Relaxed structures from a DFT study of CH3F adsorbed on Mo/Si-terminated tetragonal MoSi2(110)

They can include metastable forms and reference structures, such as a clean host or a free molecule. Learned potentials proposed many of the starting structures, and made any amorphous part.

A slab (CFH3Mo28Si56), relaxed in rev-vdW-DF2 with the first 42 atoms held:
89
Lattice="12.0174 0 0 -6.0044 10.4182 0 0 0 25" pbc="T T F"
Si 10.746 0.245 6
Mo 8.155 0.744 6
Si 5.564 1.243 6
Si 3.021 1.733 6
Mo 0.43 2.232 6
Si 9.857 2.732 6
Si 7.314 3.222 6
Mo 4.723 3.721 6
Si 2.132 4.22 6
Si -0.411 4.71 6
Mo -3.002 5.209 6
Si 6.424 5.708 6
Si 3.881 6.198 6
Mo 1.29 6.697 6
Si -1.301 7.197 6
Si -3.844 7.686 6
Mo 5.583 8.186 6
Si 2.992 8.685 6
Si 0.449 9.175 6
Mo -2.142 9.674 6
Si -4.733 10.173 6
Mo 0 0 8.274
Si 9.426 0.499 8.274
Si 6.884 0.989 8.274
Mo 4.293 1.488 8.274
Si 1.702 1.988 8.274
Si -0.841 2.477 8.274
Mo 8.585 2.977 8.274
Si 5.994 3.476 8.274
Si 3.451 3.966 8.274
Mo 0.86 4.465 8.274
Si -1.731 4.964 8.274
Si 7.744 5.454 8.274
Mo 5.153 5.953 8.274
Si 2.562 6.452 8.274
Si 0.019 6.942 8.274
Mo -2.572 7.441 8.274
Si 6.854 7.941 8.274
Si 4.312 8.431 8.274
Mo 1.721 8.93 8.274
Si -0.871 9.429 8.274
Si -3.413 9.919 8.274
Mo 8.155 0.745 10.519
Mo 0.43 2.232 10.518
Mo 4.72 3.712 10.525
Mo -3.003 5.208 10.516
Mo 1.291 6.697 10.516
Mo 5.584 8.187 10.516
Mo -2.14 9.683 10.525
Si 10.745 0.245 10.57
Si 5.563 1.244 10.576
Si 3.022 1.733 10.575
Si 9.858 2.732 10.57
Si 7.315 3.222 10.567
Si 2.131 4.22 10.568
Si -0.412 4.71 10.569
Si 6.425 5.71 10.567
Si 3.882 6.199 10.568
Si -1.301 7.196 10.567
Si -3.844 7.685 10.567
Si 2.993 8.684 10.569
Si 0.451 9.175 10.567
Si -4.734 10.173 10.567
Mo 8.585 2.98 12.721
Mo 0.861 4.467 12.721
Mo 5.154 5.953 12.718
Mo -2.572 7.441 12.718
Mo 1.72 8.928 12.721
Mo 6.012 10.415 12.72
Si 9.402 0.502 12.83
Si 6.921 0.987 12.821
Mo 4.294 1.488 12.759
Si 1.665 1.989 12.816
Si -0.817 2.475 12.833
Si 5.981 3.493 12.816
Si 3.474 3.984 12.821
Si -1.755 4.966 12.824
Si 7.769 5.455 12.828
Si 2.538 6.454 12.828
Si 0.043 6.939 12.827
Si 6.83 7.941 12.829
Si 4.336 8.428 12.825
Si -0.89 9.41 12.816
Si -3.397 9.901 12.817
F 4.441 1.488 15.187
H 2.868 0.392 15.894
H 2.645 2.188 15.868
C 3.338 1.365 16.081
H 3.748 1.432 17.095

A slab (CFH3Mo28Si56), relaxed in rev-vdW-DF2 with the first 42 atoms held:
89
Lattice="12.0174 0 0 -6.0044 10.4182 0 0 0 25" pbc="T T F"
Si 10.746 0.245 6
Mo 8.155 0.744 6
Si 5.564 1.243 6
Si 3.021 1.733 6
Mo 0.43 2.232 6
Si 9.857 2.732 6
Si 7.314 3.222 6
Mo 4.723 3.721 6
Si 2.132 4.22 6
Si -0.411 4.71 6
Mo -3.002 5.209 6
Si 6.424 5.708 6
Si 3.881 6.198 6
Mo 1.29 6.697 6
Si -1.301 7.197 6
Si -3.844 7.686 6
Mo 5.583 8.186 6
Si 2.992 8.685 6
Si 0.449 9.175 6
Mo -2.142 9.674 6
Si -4.733 10.173 6
Mo 0 0 8.274
Si 9.426 0.499 8.274
Si 6.884 0.989 8.274
Mo 4.293 1.488 8.274
Si 1.702 1.988 8.274
Si -0.841 2.477 8.274
Mo 8.585 2.977 8.274
Si 5.994 3.476 8.274
Si 3.451 3.966 8.274
Mo 0.86 4.465 8.274
Si -1.731 4.964 8.274
Si 7.744 5.454 8.274
Mo 5.153 5.953 8.274
Si 2.562 6.452 8.274
Si 0.019 6.942 8.274
Mo -2.572 7.441 8.274
Si 6.854 7.941 8.274
Si 4.312 8.431 8.274
Mo 1.721 8.93 8.274
Si -0.871 9.429 8.274
Si -3.413 9.919 8.274
Mo 8.155 0.745 10.515
Mo 0.432 2.242 10.526
Mo 4.723 3.721 10.518
Mo -3.002 5.209 10.519
Mo 1.289 6.688 10.525
Mo 5.582 8.184 10.516
Mo -2.142 9.674 10.517
Si 10.746 0.244 10.567
Si 5.565 1.243 10.569
Si 3.022 1.733 10.568
Si 9.855 2.731 10.567
Si 7.313 3.221 10.57
Si 2.131 4.221 10.575
Si -0.41 4.71 10.576
Si 6.426 5.709 10.57
Si 3.882 6.199 10.568
Si -1.302 7.197 10.567
Si -3.844 7.687 10.569
Si 2.992 8.686 10.567
Si 0.449 9.176 10.567
Si -4.733 10.172 10.568
Mo 12.015 0 12.718
Mo 4.293 1.486 12.72
Mo 8.585 2.973 12.721
Mo 5.154 5.957 12.72
Mo -2.572 7.444 12.721
Mo 1.72 8.93 12.718
Si 9.401 0.498 12.827
Si 6.908 0.988 12.824
Si 1.678 1.969 12.819
Si -0.829 2.46 12.816
Si 5.97 3.478 12.834
Si 3.488 3.963 12.814
Mo 0.859 4.465 12.759
Si -1.768 4.967 12.822
Si 7.768 5.451 12.831
Si 2.546 6.471 12.821
Si 0.039 6.96 12.815
Si 6.829 7.943 12.825
Si 4.336 8.43 12.828
Si -0.894 9.432 12.828
Si -3.389 9.918 12.829
F 0.726 4.503 15.186
H 2.643 4.774 15.846
H 2.015 3.076 15.88
C 1.782 4.132 16.069
H 1.408 4.29 17.087

A slab (CFH3Mo28Si56), relaxed in rev-vdW-DF2 with the first 42 atoms held:
89
Lattice="12.0174 0 0 -6.0044 10.4182 0 0 0 25" pbc="T T F"
Si 10.746 0.245 6
Mo 8.155 0.744 6
Si 5.564 1.243 6
Si 3.021 1.733 6
Mo 0.43 2.232 6
Si 9.857 2.732 6
Si 7.314 3.222 6
Mo 4.723 3.721 6
Si 2.132 4.22 6
Si -0.411 4.71 6
Mo -3.002 5.209 6
Si 6.424 5.708 6
Si 3.881 6.198 6
Mo 1.29 6.697 6
Si -1.301 7.197 6
Si -3.844 7.686 6
Mo 5.583 8.186 6
Si 2.992 8.685 6
Si 0.449 9.175 6
Mo -2.142 9.674 6
Si -4.733 10.173 6
Mo 0 0 8.274
Si 9.426 0.499 8.274
Si 6.884 0.989 8.274
Mo 4.293 1.488 8.274
Si 1.702 1.988 8.274
Si -0.841 2.477 8.274
Mo 8.585 2.977 8.274
Si 5.994 3.476 8.274
Si 3.451 3.966 8.274
Mo 0.86 4.465 8.274
Si -1.731 4.964 8.274
Si 7.744 5.454 8.274
Mo 5.153 5.953 8.274
Si 2.562 6.452 8.274
Si 0.019 6.942 8.274
Mo -2.572 7.441 8.274
Si 6.854 7.941 8.274
Si 4.312 8.431 8.274
Mo 1.721 8.93 8.274
Si -0.871 9.429 8.274
Si -3.413 9.919 8.274
Mo 8.155 0.743 10.515
Mo 0.43 2.233 10.517
Mo 4.723 3.722 10.516
Mo -3 5.218 10.525
Mo 1.29 6.698 10.519
Mo 5.582 8.185 10.518
Mo -2.144 9.665 10.525
Si 10.745 0.245 10.569
Si 5.564 1.245 10.567
Si 3.021 1.735 10.568
Si 9.857 2.731 10.567
Si 7.314 3.221 10.567
Si 2.132 4.219 10.569
Si -0.41 4.71 10.567
Si 6.423 5.708 10.568
Si 3.88 6.198 10.57
Si -1.301 7.197 10.576
Si -3.843 7.686 10.575
Si 2.993 8.685 10.57
Si 0.451 9.175 10.567
Si -4.734 10.173 10.568
Mo 0 0.002 12.72
Mo 4.294 1.489 12.718
Mo 8.585 2.976 12.718
Mo 0.86 4.463 12.721
Mo 5.152 5.95 12.72
Mo 1.721 8.934 12.721
Si 9.402 0.501 12.824
Si 6.909 0.991 12.827
Si 1.677 1.988 12.829
Si -0.818 2.475 12.828
Si 5.97 3.476 12.828
Si 3.476 3.963 12.825
Si -1.751 4.946 12.816
Si 7.759 5.435 12.821
Si 2.538 6.455 12.83
Si 0.056 6.939 12.822
Mo -2.571 7.441 12.759
Si 6.818 7.943 12.815
Si 4.336 8.428 12.834
Si -0.882 9.447 12.816
Si -3.39 9.937 12.819
F -2.435 7.408 15.187
H 7.666 7.163 15.857
H -3.706 8.855 15.872
C -3.483 7.799 16.071
H -3.108 7.646 17.089

A slab (CFH3Mo28Si56), relaxed in rev-vdW-DF2 with the first 42 atoms held:
89
Lattice="12.0174 0 0 -6.0044 10.4182 0 0 0 25" pbc="T T F"
Si 10.746 0.245 6
Mo 8.155 0.744 6
Si 5.564 1.243 6
Si 3.021 1.733 6
Mo 0.43 2.232 6
Si 9.857 2.732 6
Si 7.314 3.222 6
Mo 4.723 3.721 6
Si 2.132 4.22 6
Si -0.411 4.71 6
Mo -3.002 5.209 6
Si 6.424 5.708 6
Si 3.881 6.198 6
Mo 1.29 6.697 6
Si -1.301 7.197 6
Si -3.844 7.686 6
Mo 5.583 8.186 6
Si 2.992 8.685 6
Si 0.449 9.175 6
Mo -2.142 9.674 6
Si -4.733 10.173 6
Mo 0 0 8.274
Si 9.426 0.499 8.274
Si 6.884 0.989 8.274
Mo 4.293 1.488 8.274
Si 1.702 1.988 8.274
Si -0.841 2.477 8.274
Mo 8.585 2.977 8.274
Si 5.994 3.476 8.274
Si 3.451 3.966 8.274
Mo 0.86 4.465 8.274
Si -1.731 4.964 8.274
Si 7.744 5.454 8.274
Mo 5.153 5.953 8.274
Si 2.562 6.452 8.274
Si 0.019 6.942 8.274
Mo -2.572 7.441 8.274
Si 6.854 7.941 8.274
Si 4.312 8.431 8.274
Mo 1.721 8.93 8.274
Si -0.871 9.429 8.274
Si -3.413 9.919 8.274
Mo 8.157 0.753 10.525
Mo 0.43 2.233 10.519
Mo 4.722 3.72 10.518
Mo 9.013 5.2 10.526
Mo 1.29 6.696 10.515
Mo 5.583 8.186 10.517
Mo -2.141 9.675 10.516
Si 10.748 0.245 10.567
Si 5.563 1.243 10.568
Si 3.02 1.733 10.57
Si 9.856 2.732 10.576
Si 7.314 3.221 10.575
Si 2.133 4.22 10.57
Si -0.409 4.71 10.567
Si 6.423 5.708 10.568
Si 3.881 6.198 10.569
Si -1.3 7.198 10.567
Si -3.843 7.688 10.568
Si 2.992 8.684 10.567
Si 0.449 9.174 10.567
Si -4.732 10.172 10.569
Mo 4.292 1.485 12.72
Mo 0.861 4.468 12.721
Mo 5.153 5.955 12.72
Mo -2.57 7.442 12.718
Mo 1.721 8.93 12.718
Mo 6.013 10.416 12.721
Si 9.407 0.481 12.815
Si 6.9 0.971 12.821
Si 1.678 1.99 12.83
Si -0.804 2.474 12.822
Mo 8.587 2.977 12.759
Si 5.958 3.478 12.815
Si 3.475 3.963 12.834
Si -1.742 4.982 12.816
Si 7.767 5.472 12.819
Si 2.538 6.454 12.824
Si 0.044 6.944 12.827
Si 6.83 7.942 12.829
Si 4.335 8.428 12.828
Si -0.895 9.43 12.828
Si -3.389 9.917 12.825
F 8.726 2.937 15.185
H 6.802 2.702 15.839
H 7.47 4.384 15.898
C 7.678 3.32 16.073
H 8.045 3.138 17.089

A slab (CFH3Mo28Si56), relaxed in rev-vdW-DF2 with the first 42 atoms held:
89
Lattice="12.0174 0 0 -6.0044 10.4182 0 0 0 25" pbc="T T F"
Si 10.746 0.245 6
Mo 8.155 0.744 6
Si 5.564 1.243 6
Si 3.021 1.733 6
Mo 0.43 2.232 6
Si 9.857 2.732 6
Si 7.314 3.222 6
Mo 4.723 3.721 6
Si 2.132 4.22 6
Si -0.411 4.71 6
Mo -3.002 5.209 6
Si 6.424 5.708 6
Si 3.881 6.198 6
Mo 1.29 6.697 6
Si -1.301 7.197 6
Si -3.844 7.686 6
Mo 5.583 8.186 6
Si 2.992 8.685 6
Si 0.449 9.175 6
Mo -2.142 9.674 6
Si -4.733 10.173 6
Mo 0 0 8.274
Si 9.426 0.499 8.274
Si 6.884 0.989 8.274
Mo 4.293 1.488 8.274
Si 1.702 1.988 8.274
Si -0.841 2.477 8.274
Mo 8.585 2.977 8.274
Si 5.994 3.476 8.274
Si 3.451 3.966 8.274
Mo 0.86 4.465 8.274
Si -1.731 4.964 8.274
Si 7.744 5.454 8.274
Mo 5.153 5.953 8.274
Si 2.562 6.452 8.274
Si 0.019 6.942 8.274
Mo -2.572 7.441 8.274
Si 6.854 7.941 8.274
Si 4.312 8.431 8.274
Mo 1.721 8.93 8.274
Si -0.871 9.429 8.274
Si -3.413 9.919 8.274
Mo 8.154 0.744 10.518
Mo 0.428 2.224 10.525
Mo 4.722 3.72 10.516
Mo -3.002 5.209 10.516
Mo 1.291 6.699 10.516
Mo 5.585 8.195 10.526
Mo -2.142 9.675 10.519
Si 10.747 0.245 10.574
Si 5.565 1.244 10.57
Si 3.023 1.734 10.567
Si 9.856 2.732 10.568
Si 7.313 3.222 10.569
Si 2.132 4.221 10.567
Si -0.411 4.711 10.568
Si 6.424 5.707 10.567
Si 3.881 6.197 10.567
Si -1.3 7.196 10.569
Si -3.842 7.686 10.567
Si 2.991 8.684 10.568
Si 0.448 9.175 10.57
Si -4.734 10.174 10.576
Mo 4.293 1.492 12.721
Mo 8.585 2.979 12.72
Mo 0.862 4.465 12.718
Mo 5.153 5.953 12.718
Mo -2.572 7.44 12.721
Mo 1.72 8.927 12.72
Mo 0.001 0 12.759
Si 9.39 0.501 12.813
Si 6.908 0.987 12.834
Si 1.689 2.005 12.815
Si -0.818 2.496 12.82
Si 5.97 3.478 12.824
Si 3.476 3.967 12.827
Si -1.755 4.965 12.829
Si 7.767 5.451 12.827
Si 2.537 6.453 12.829
Si 0.044 6.94 12.825
Si 6.835 7.922 12.816
Si 4.327 8.412 12.82
Si -0.895 9.432 12.83
Si -3.376 9.917 12.822
F -5.866 10.396 15.186
H 4.337 9.726 15.85
H 10.591 1.102 15.875
C 11.045 0.122 16.069
H 11.443 0.052 17.087
